Relaxed structures from a DFT study of interstitial H at the antiphase boundary on (110) in SiC (F-43m)

They can include metastable forms and reference structures, such as a clean host or a free molecule. Learned potentials proposed many of the starting structures, and made any amorphous part.

A guest at one site (C176HSi176, charge +1), relaxed in r2SCAN:
353
Lattice="6.1609 -8.7129 0 6.1609 8.7129 0 0 0 34.0665" pbc="T T T"
H 6.899 -4.378 0.582
Si 7.757 -6.399 0.682
Si 4.592 -6.326 0.665
C 6.217 -5.244 0.709
Si 1.54 -1.979 0.674
Si 4.627 -1.975 0.677
Si 7.697 -1.964 0.676
Si 10.782 -1.981 0.673
C 3.085 -0.893 0.68
C 6.161 -0.884 0.679
C 9.243 -0.886 0.679
Si 4.632 2.376 0.673
Si 7.7 2.38 0.672
C 3.081 3.465 0.68
C 6.165 3.473 0.679
C 9.247 3.484 0.677
C 6.16 7.825 0.68
Si 6.166 -8.516 2.228
Si 9.247 -4.158 2.236
Si 3.072 -4.15 2.236
C 4.617 -3.064 2.216
C 7.694 -3.069 2.214
Si 3.094 0.192 2.235
Si 6.165 0.207 2.23
Si 9.245 0.211 2.224
C 1.55 1.276 2.22
C 4.625 1.292 2.209
C 7.707 1.297 2.207
C 10.799 1.315 2.198
Si 6.16 4.56 2.229
C 4.618 5.648 2.208
C 7.699 5.65 2.209
Si 6.139 -4.126 2.348
Si 1.54 -1.976 3.749
Si 10.784 -1.976 3.747
Si 4.625 2.379 3.749
Si 7.701 2.382 3.749
Si 4.615 -6.333 3.758
Si 7.712 -6.339 3.758
C 6.162 -5.256 3.814
Si 4.621 -1.968 3.761
Si 7.707 -1.965 3.754
C 3.083 -0.89 3.784
C 6.164 -0.885 3.779
C 9.248 -0.881 3.774
C 3.082 3.466 3.781
C 6.162 3.469 3.778
C 9.242 3.47 3.78
C 6.161 7.826 3.777
Si 6.162 -8.507 5.339
Si 3.08 -4.146 5.341
Si 9.245 -4.147 5.34
C 4.624 -3.067 5.262
C 7.705 -3.064 5.258
Si 3.084 0.207 5.342
Si 6.163 0.211 5.34
Si 9.242 0.209 5.339
C 1.542 1.286 5.262
C 4.622 1.29 5.258
C 7.703 1.291 5.257
C 10.782 1.288 5.259
Si 6.162 4.565 5.337
C 4.622 5.647 5.256
C 7.702 5.647 5.257
Si 6.165 -4.143 5.364
Si 4.621 -6.342 6.79
Si 7.705 -6.343 6.792
Si 1.541 -1.985 6.788
Si 4.623 -1.984 6.793
Si 7.704 -1.983 6.791
Si 10.783 -1.986 6.788
Si 4.623 2.372 6.788
Si 7.702 2.372 6.788
C 6.164 -5.247 6.923
C 3.082 -0.891 6.915
C 6.163 -0.89 6.913
C 9.243 -0.89 6.912
C 3.082 3.466 6.913
C 6.162 3.467 6.912
C 9.243 3.466 6.913
C 6.162 7.822 6.912
C 6.163 -4.56 8.405
C 3.082 -0.203 8.4
C 6.163 -0.202 8.399
C 9.243 -0.203 8.398
C 3.082 4.153 8.399
C 6.162 4.153 8.398
C 9.243 4.154 8.399
C 6.162 8.51 8.398
Si 4.622 -3.468 8.537
Si 7.703 -3.467 8.536
Si 1.542 0.888 8.536
Si 4.622 0.89 8.534
Si 7.703 0.89 8.534
Si 10.783 0.889 8.535
Si 4.622 5.246 8.534
Si 7.702 5.246 8.534
Si 6.162 -5.661 9.987
Si 3.082 -1.304 9.984
Si 6.162 -1.303 9.984
Si 9.243 -1.303 9.983
Si 3.082 3.053 9.984
Si 6.162 3.053 9.983
Si 9.243 3.053 9.984
Si 6.162 7.409 9.983
C 4.622 -2.385 10.054
C 7.703 -2.384 10.054
C 1.542 1.971 10.054
C 4.622 1.972 10.053
C 7.702 1.972 10.053
C 10.783 1.971 10.053
C 4.622 6.328 10.052
C 7.702 6.328 10.053
C 6.162 -4.563 11.532
C 3.082 -0.207 11.531
C 6.162 -0.206 11.53
C 9.242 -0.207 11.53
C 3.082 4.15 11.53
C 6.162 4.15 11.53
C 9.243 4.15 11.53
C 6.162 8.506 11.53
Si 4.622 -3.477 11.571
Si 7.702 -3.477 11.57
Si 1.541 0.879 11.57
Si 4.622 0.88 11.57
Si 7.702 0.88 11.57
Si 10.783 0.879 11.57
Si 4.622 5.236 11.569
Si 7.702 5.236 11.57
Si 6.162 -5.657 13.086
C 4.622 -2.387 13.099
C 7.702 -2.387 13.099
Si 3.081 -1.3 13.085
Si 6.162 -1.3 13.085
Si 9.242 -1.3 13.085
C 1.541 1.969 13.099
C 4.622 1.969 13.099
C 7.702 1.969 13.099
C 10.783 1.969 13.099
Si 3.081 3.056 13.085
Si 6.162 3.056 13.085
Si 9.242 3.056 13.085
C 4.622 6.325 13.098
C 7.702 6.325 13.099
Si 6.162 7.413 13.085
C 6.162 -4.565 14.626
Si 4.622 -3.476 14.635
Si 7.702 -3.476 14.634
C 3.081 -0.208 14.626
C 6.162 -0.208 14.626
C 9.242 -0.208 14.626
Si 1.541 0.88 14.634
Si 4.621 0.881 14.634
Si 7.702 0.881 14.634
Si 10.782 0.88 14.634
C 3.081 4.148 14.626
C 6.162 4.148 14.625
C 9.242 4.148 14.626
Si 4.621 5.237 14.634
Si 7.702 5.237 14.634
C 6.162 8.504 14.626
Si 6.162 -5.656 16.17
C 4.621 -2.387 16.169
C 7.702 -2.387 16.169
Si 3.081 -1.299 16.17
Si 6.162 -1.299 16.17
Si 9.242 -1.299 16.17
C 1.541 1.969 16.169
C 4.621 1.969 16.169
C 7.702 1.969 16.169
C 10.782 1.969 16.169
Si 3.081 3.057 16.17
Si 6.162 3.057 16.17
Si 9.242 3.057 16.17
C 4.621 6.326 16.169
C 7.702 6.326 16.169
Si 6.162 7.414 16.17
C 6.161 -4.565 17.713
Si 4.621 -3.476 17.706
Si 7.702 -3.476 17.706
C 3.081 -0.208 17.713
C 6.161 -0.208 17.713
C 9.242 -0.208 17.713
Si 1.541 0.881 17.706
Si 4.621 0.881 17.706
Si 7.702 0.881 17.706
Si 10.782 0.881 17.706
C 3.081 4.148 17.713
C 6.161 4.148 17.713
C 9.242 4.148 17.713
Si 4.621 5.237 17.706
Si 7.702 5.237 17.706
C 6.161 8.504 17.713
C 4.621 -2.387 19.239
C 7.701 -2.387 19.239
C 1.54 1.969 19.24
C 4.621 1.969 19.239
C 7.701 1.969 19.239
C 10.782 1.969 19.239
C 4.621 6.326 19.24
C 7.701 6.326 19.24
Si 6.161 -5.656 19.255
Si 3.081 -1.3 19.255
Si 6.161 -1.3 19.255
Si 9.242 -1.3 19.255
Si 3.081 3.056 19.255
Si 6.161 3.056 19.255
Si 9.242 3.056 19.255
Si 6.161 7.413 19.255
C 6.161 -4.563 20.808
Si 4.621 -3.476 20.77
Si 7.701 -3.476 20.77
C 3.081 -0.206 20.808
C 6.161 -0.206 20.808
C 9.241 -0.206 20.808
Si 1.54 0.88 20.77
Si 4.621 0.88 20.77
Si 7.701 0.88 20.77
Si 10.782 0.88 20.77
C 3.08 4.15 20.808
C 6.161 4.15 20.808
C 9.241 4.15 20.808
Si 4.621 5.236 20.77
Si 7.701 5.236 20.77
C 6.161 8.506 20.808
C 4.621 -2.384 22.285
C 7.701 -2.384 22.285
C 1.54 1.972 22.285
C 4.621 1.972 22.285
C 7.701 1.972 22.285
C 10.781 1.972 22.285
C 4.621 6.328 22.285
C 7.701 6.328 22.285
Si 6.161 -5.66 22.355
Si 3.08 -1.303 22.356
Si 6.161 -1.303 22.356
Si 9.241 -1.303 22.356
Si 3.08 3.053 22.356
Si 6.161 3.053 22.356
Si 9.241 3.053 22.356
Si 6.161 7.41 22.356
Si 4.62 -3.467 23.804
Si 7.701 -3.467 23.804
Si 1.54 0.89 23.805
Si 4.62 0.89 23.805
Si 7.701 0.89 23.805
Si 10.781 0.89 23.805
Si 4.62 5.246 23.805
Si 7.701 5.246 23.805
C 6.161 -4.559 23.938
C 3.08 -0.203 23.939
C 6.161 -0.202 23.939
C 9.241 -0.203 23.939
C 3.08 4.154 23.939
C 6.161 4.154 23.94
C 9.241 4.154 23.939
C 6.161 8.51 23.94
C 6.16 -5.246 25.422
C 3.08 -0.89 25.424
C 6.16 -0.889 25.425
C 9.241 -0.89 25.425
C 3.08 3.467 25.425
C 6.16 3.467 25.425
C 9.241 3.467 25.425
C 6.16 7.823 25.425
Si 4.62 -6.34 25.549
Si 7.701 -6.341 25.55
Si 4.62 -1.983 25.548
Si 7.701 -1.983 25.549
Si 1.54 -1.984 25.55
Si 10.781 -1.984 25.551
Si 4.62 2.373 25.55
Si 7.7 2.373 25.55
Si 6.16 -8.504 26.999
Si 3.079 -4.146 26.998
Si 6.16 -4.146 26.992
Si 9.241 -4.146 26.998
Si 3.08 0.21 26.998
Si 6.16 0.211 26.998
Si 9.24 0.21 26.998
Si 6.16 4.566 27
C 4.62 -3.065 27.077
C 7.7 -3.065 27.078
C 1.54 1.29 27.079
C 4.62 1.291 27.08
C 7.701 1.291 27.08
C 10.781 1.291 27.079
C 4.62 5.648 27.08
C 7.7 5.648 27.08
C 6.16 -5.245 28.548
Si 4.618 -6.331 28.583
Si 7.702 -6.331 28.585
Si 1.539 -1.974 28.587
Si 4.619 -1.971 28.582
Si 7.701 -1.971 28.583
Si 10.781 -1.974 28.588
C 3.079 -0.887 28.556
C 6.16 -0.886 28.556
C 9.241 -0.887 28.557
Si 4.62 2.383 28.587
Si 7.7 2.383 28.587
C 3.08 3.47 28.557
C 6.16 3.47 28.558
C 9.241 3.47 28.556
C 6.16 7.826 28.558
Si 6.159 -8.51 30.104
Si 9.243 -4.151 30.101
Si 3.077 -4.15 30.1
Si 6.161 -4.145 30.076
C 4.62 -3.062 30.122
C 7.702 -3.061 30.125
Si 3.08 0.206 30.1
Si 6.16 0.209 30.101
Si 9.239 0.206 30.101
C 1.539 1.292 30.126
C 4.619 1.294 30.126
C 7.7 1.294 30.126
C 10.78 1.291 30.124
Si 6.16 4.562 30.105
C 4.62 5.65 30.128
C 7.699 5.651 30.127
Si 4.608 -6.338 31.645
C 6.158 -5.257 31.625
Si 4.615 -1.963 31.641
Si 7.704 -1.963 31.646
Si 7.712 -6.341 31.653
Si 1.537 -1.976 31.656
Si 10.781 -1.977 31.658
C 3.078 -0.885 31.652
C 6.161 -0.883 31.654
C 9.245 -0.88 31.658
Si 4.623 2.378 31.656
Si 7.697 2.38 31.655
C 3.08 3.468 31.652
C 6.159 3.471 31.655
C 9.239 3.472 31.652
C 6.158 7.828 31.656
Si 6.123 -4.102 33.051
Si 6.164 -8.517 33.199
Si 3.065 -4.152 33.189
Si 9.247 -4.161 33.19
C 4.607 -3.059 33.192
C 7.69 -3.068 33.193
Si 3.091 0.193 33.196
Si 6.163 0.206 33.197
Si 9.242 0.207 33.2
C 1.546 1.281 33.197
C 4.623 1.292 33.2
C 7.704 1.296 33.201
C 10.794 1.309 33.204
Si 6.158 4.558 33.197
C 4.615 5.648 33.201
C 7.696 5.651 33.199

A guest at one site (C176HSi176, charge +1), relaxed in r2SCAN:
353
Lattice="6.1609 -8.7129 0 6.1609 8.7129 0 0 0 34.0665" pbc="T T T"
Si 7.687 -6.302 0.584
Si 4.617 -6.327 0.663
C 6.157 -5.235 0.672
Si 1.542 -1.985 0.667
Si 4.635 -1.988 0.658
Si 7.706 -1.97 0.667
Si 10.785 -1.966 0.675
C 3.089 -0.907 0.657
C 6.164 -0.884 0.678
C 9.247 -0.879 0.681
Si 4.624 2.378 0.661
Si 7.701 2.382 0.668
C 3.077 3.472 0.676
C 6.158 3.471 0.68
C 9.241 3.473 0.68
C 6.18 7.851 0.694
Si 6.142 -8.513 2.247
Si 3.078 -4.153 2.222
Si 6.161 -4.141 2.215
Si 9.235 -4.137 2.22
C 4.621 -3.064 2.205
C 7.699 -3.057 2.208
Si 3.139 0.117 2.199
Si 6.172 0.203 2.223
Si 9.243 0.207 2.225
C 1.588 1.306 2.162
C 4.616 1.286 2.206
C 7.705 1.298 2.208
C 10.796 1.306 2.213
Si 6.157 4.559 2.223
C 7.698 5.649 2.208
C 4.62 5.653 2.21
H 2.42 1.973 2.472
Si 1.538 -1.984 3.745
Si 4.628 -1.981 3.745
Si 7.7 -1.969 3.746
Si 10.777 -1.971 3.745
Si 7.695 2.382 3.745
Si 4.6 -6.327 3.754
C 6.132 -5.223 3.786
C 3.079 -0.895 3.777
C 6.16 -0.885 3.779
C 9.242 -0.882 3.779
Si 4.624 2.376 3.754
C 3.065 3.47 3.786
C 6.152 3.47 3.777
C 9.232 3.474 3.779
C 6.168 7.836 3.783
Si 7.643 -6.254 3.886
Si 3.073 -4.146 5.338
Si 9.24 -4.132 5.35
C 4.611 -3.059 5.261
C 7.697 -3.059 5.259
Si 3.084 0.207 5.336
Si 6.159 0.209 5.338
Si 9.234 0.212 5.338
C 1.529 1.282 5.276
C 4.615 1.291 5.26
C 7.695 1.294 5.257
C 10.775 1.295 5.261
Si 6.156 4.566 5.337
C 7.694 5.649 5.257
C 4.62 5.654 5.256
Si 6.143 -8.507 5.35
Si 6.149 -4.125 5.355
Si 4.612 -6.337 6.793
Si 7.696 -6.331 6.811
Si 1.534 -1.984 6.789
Si 4.614 -1.979 6.792
Si 7.696 -1.978 6.792
Si 10.774 -1.982 6.792
Si 4.618 2.374 6.791
Si 7.696 2.374 6.788
C 6.154 -5.24 6.917
C 3.072 -0.886 6.91
C 6.155 -0.886 6.914
C 9.236 -0.886 6.914
C 3.078 3.473 6.915
C 6.156 3.47 6.912
C 9.235 3.471 6.914
C 6.154 7.824 6.917
C 6.155 -4.553 8.403
C 3.075 -0.199 8.397
C 6.156 -0.199 8.4
C 9.237 -0.198 8.4
C 3.075 4.158 8.402
C 6.156 4.157 8.399
C 9.236 4.157 8.4
C 6.155 8.514 8.401
Si 4.614 -3.462 8.538
Si 7.696 -3.461 8.538
Si 1.535 0.888 8.544
Si 4.616 0.893 8.537
Si 7.696 0.894 8.536
Si 10.776 0.894 8.538
Si 4.616 5.249 8.538
Si 7.696 5.249 8.536
Si 6.155 -5.655 9.988
Si 3.076 -1.3 9.986
Si 6.156 -1.299 9.986
Si 9.237 -1.299 9.986
Si 3.076 3.057 9.988
Si 6.156 3.057 9.986
Si 9.236 3.057 9.986
Si 6.156 7.413 9.988
C 4.616 -2.38 10.055
C 7.696 -2.38 10.055
C 1.535 1.976 10.056
C 4.616 1.975 10.054
C 7.696 1.975 10.054
C 10.777 1.976 10.055
C 4.616 6.332 10.054
C 7.696 6.332 10.054
C 6.157 -4.559 11.532
C 3.076 -0.203 11.531
C 6.156 -0.202 11.532
C 9.237 -0.202 11.532
C 3.076 4.154 11.532
C 6.156 4.154 11.531
C 9.237 4.154 11.531
C 6.156 8.51 11.532
Si 4.616 -3.472 11.573
Si 7.697 -3.472 11.573
Si 1.536 0.883 11.574
Si 4.616 0.884 11.573
Si 7.697 0.884 11.572
Si 10.777 0.884 11.573
Si 4.616 5.24 11.573
Si 7.697 5.24 11.572
Si 6.157 -5.652 13.089
C 4.617 -2.383 13.1
C 7.697 -2.383 13.1
Si 3.076 -1.296 13.088
Si 6.157 -1.296 13.088
Si 9.237 -1.296 13.088
C 1.536 1.973 13.101
C 4.617 1.973 13.1
C 7.697 1.973 13.1
C 10.778 1.973 13.1
Si 3.077 3.06 13.089
Si 6.157 3.06 13.088
Si 9.237 3.06 13.088
C 4.617 6.329 13.1
C 7.697 6.329 13.1
Si 6.157 7.416 13.089
C 6.157 -4.561 14.627
Si 4.617 -3.472 14.638
Si 7.698 -3.472 14.638
C 3.077 -0.205 14.627
C 6.157 -0.205 14.627
C 9.238 -0.205 14.627
Si 1.537 0.884 14.638
Si 4.617 0.884 14.637
Si 7.698 0.884 14.637
Si 10.778 0.884 14.638
C 3.077 4.152 14.627
C 6.157 4.152 14.627
C 9.238 4.152 14.627
Si 4.617 5.241 14.638
Si 7.698 5.241 14.637
C 6.157 8.508 14.627
Si 6.158 -5.652 16.173
C 4.618 -2.383 16.171
C 7.698 -2.383 16.171
Si 3.077 -1.295 16.173
Si 6.158 -1.295 16.173
Si 9.238 -1.295 16.173
C 1.537 1.973 16.171
C 4.618 1.973 16.171
C 7.698 1.973 16.171
C 10.779 1.973 16.171
Si 3.077 3.061 16.173
Si 6.158 3.061 16.173
Si 9.238 3.061 16.173
C 4.618 6.329 16.171
C 7.698 6.329 16.171
Si 6.158 7.417 16.173
C 6.158 -4.561 17.714
Si 4.618 -3.472 17.709
Si 7.698 -3.472 17.709
C 3.078 -0.205 17.714
C 6.158 -0.205 17.714
C 9.239 -0.205 17.714
Si 1.538 0.884 17.709
Si 4.618 0.884 17.709
Si 7.698 0.884 17.709
Si 10.779 0.884 17.709
C 3.078 4.152 17.714
C 6.158 4.152 17.714
C 9.239 4.152 17.714
Si 4.618 5.241 17.709
Si 7.698 5.241 17.709
C 6.158 8.508 17.714
C 4.618 -2.384 19.241
C 7.699 -2.384 19.241
C 1.538 1.973 19.241
C 4.618 1.973 19.241
C 7.699 1.973 19.241
C 10.779 1.973 19.241
C 4.618 6.329 19.241
C 7.699 6.329 19.241
Si 6.159 -5.653 19.258
Si 3.078 -1.297 19.258
Si 6.159 -1.296 19.258
Si 9.239 -1.296 19.258
Si 3.078 3.06 19.258
Si 6.159 3.06 19.258
Si 9.239 3.06 19.258
Si 6.159 7.416 19.258
C 6.159 -4.56 20.81
Si 4.619 -3.473 20.773
Si 7.699 -3.473 20.773
C 3.079 -0.203 20.81
C 6.159 -0.203 20.81
C 9.24 -0.203 20.81
Si 1.538 0.883 20.773
Si 4.619 0.883 20.773
Si 7.699 0.883 20.773
Si 10.78 0.883 20.773
C 3.079 4.153 20.81
C 6.159 4.153 20.81
C 9.24 4.153 20.81
Si 4.619 5.24 20.773
Si 7.699 5.24 20.773
C 6.159 8.51 20.81
C 4.619 -2.381 22.287
C 7.7 -2.381 22.287
C 1.539 1.975 22.286
C 4.619 1.975 22.287
C 7.7 1.975 22.287
C 10.78 1.975 22.287
C 4.619 6.332 22.287
C 7.7 6.332 22.287
Si 6.16 -5.656 22.36
Si 3.079 -1.3 22.36
Si 6.16 -1.3 22.36
Si 9.24 -1.3 22.36
Si 3.079 3.057 22.36
Si 6.16 3.057 22.36
Si 9.24 3.056 22.36
Si 6.16 7.413 22.36
Si 4.62 -3.463 23.808
Si 7.7 -3.463 23.808
Si 1.539 0.893 23.808
Si 4.62 0.893 23.808
Si 7.7 0.893 23.809
Si 10.781 0.893 23.809
Si 4.62 5.25 23.809
Si 7.7 5.25 23.809
C 6.16 -4.556 23.941
C 3.08 -0.2 23.941
C 6.16 -0.199 23.941
C 9.241 -0.199 23.942
C 3.08 4.157 23.941
C 6.16 4.157 23.942
C 9.241 4.157 23.941
C 6.16 8.513 23.941
C 6.161 -5.243 25.426
C 3.08 -0.887 25.426
C 6.161 -0.887 25.427
C 9.241 -0.887 25.427
C 3.08 3.47 25.427
C 6.161 3.47 25.427
C 9.241 3.47 25.427
C 6.161 7.826 25.427
Si 4.62 -6.337 25.554
Si 7.701 -6.337 25.552
Si 1.54 -1.981 25.554
Si 4.621 -1.981 25.553
Si 7.701 -1.98 25.553
Si 10.781 -1.98 25.554
Si 4.62 2.376 25.553
Si 7.701 2.376 25.554
Si 6.161 -8.5 27.002
Si 3.081 -4.143 27.002
Si 6.161 -4.143 27.001
Si 9.242 -4.142 27.002
Si 3.081 0.213 27.001
Si 6.161 0.213 27.002
Si 9.241 0.213 27.003
Si 6.161 4.57 27.003
C 4.621 -3.062 27.08
C 7.701 -3.062 27.081
C 1.541 1.294 27.079
C 4.621 1.294 27.081
C 7.701 1.294 27.082
C 10.782 1.294 27.082
C 4.621 5.651 27.082
C 7.701 5.65 27.082
Si 4.621 -6.326 28.589
Si 7.702 -6.326 28.584
C 6.162 -5.24 28.557
Si 1.541 -1.971 28.589
Si 4.621 -1.97 28.588
Si 7.702 -1.969 28.589
Si 10.782 -1.97 28.59
C 3.081 -0.884 28.557
C 6.161 -0.883 28.559
C 9.242 -0.883 28.56
Si 4.621 2.387 28.589
Si 7.702 2.386 28.59
C 3.081 3.473 28.558
C 6.161 3.473 28.56
C 9.242 3.473 28.559
C 6.162 7.829 28.56
Si 6.162 -8.503 30.104
Si 3.081 -4.148 30.105
Si 6.162 -4.146 30.101
Si 9.243 -4.145 30.103
C 4.621 -3.06 30.126
C 7.702 -3.059 30.127
Si 3.082 0.208 30.1
Si 6.162 0.209 30.104
Si 9.242 0.21 30.105
C 1.542 1.296 30.12
C 4.621 1.296 30.127
C 7.702 1.297 30.129
C 10.783 1.297 30.128
Si 6.162 4.565 30.106
C 4.622 5.654 30.129
C 7.702 5.653 30.128
Si 7.704 -6.325 31.637
Si 4.621 -6.328 31.654
C 6.164 -5.239 31.651
Si 1.541 -1.974 31.656
Si 4.623 -1.973 31.651
Si 7.703 -1.97 31.654
Si 10.783 -1.97 31.656
C 3.081 -0.885 31.651
C 6.162 -0.883 31.655
C 9.243 -0.881 31.656
Si 4.623 2.385 31.654
Si 7.702 2.384 31.657
C 3.084 3.477 31.655
C 6.161 3.474 31.657
C 9.242 3.474 31.656
C 6.162 7.83 31.657
Si 6.159 -8.504 33.189
Si 3.081 -4.152 33.194
Si 6.162 -4.144 33.182
Si 9.247 -4.14 33.191
C 4.623 -3.065 33.193
C 7.704 -3.058 33.2
Si 3.087 0.203 33.182
Si 6.164 0.205 33.193
Si 9.242 0.208 33.194
C 1.541 1.291 33.175
C 4.621 1.293 33.198
C 7.702 1.296 33.201
C 10.783 1.297 33.201
Si 6.162 4.561 33.195
C 4.628 5.66 33.206
C 7.7 5.65 33.2
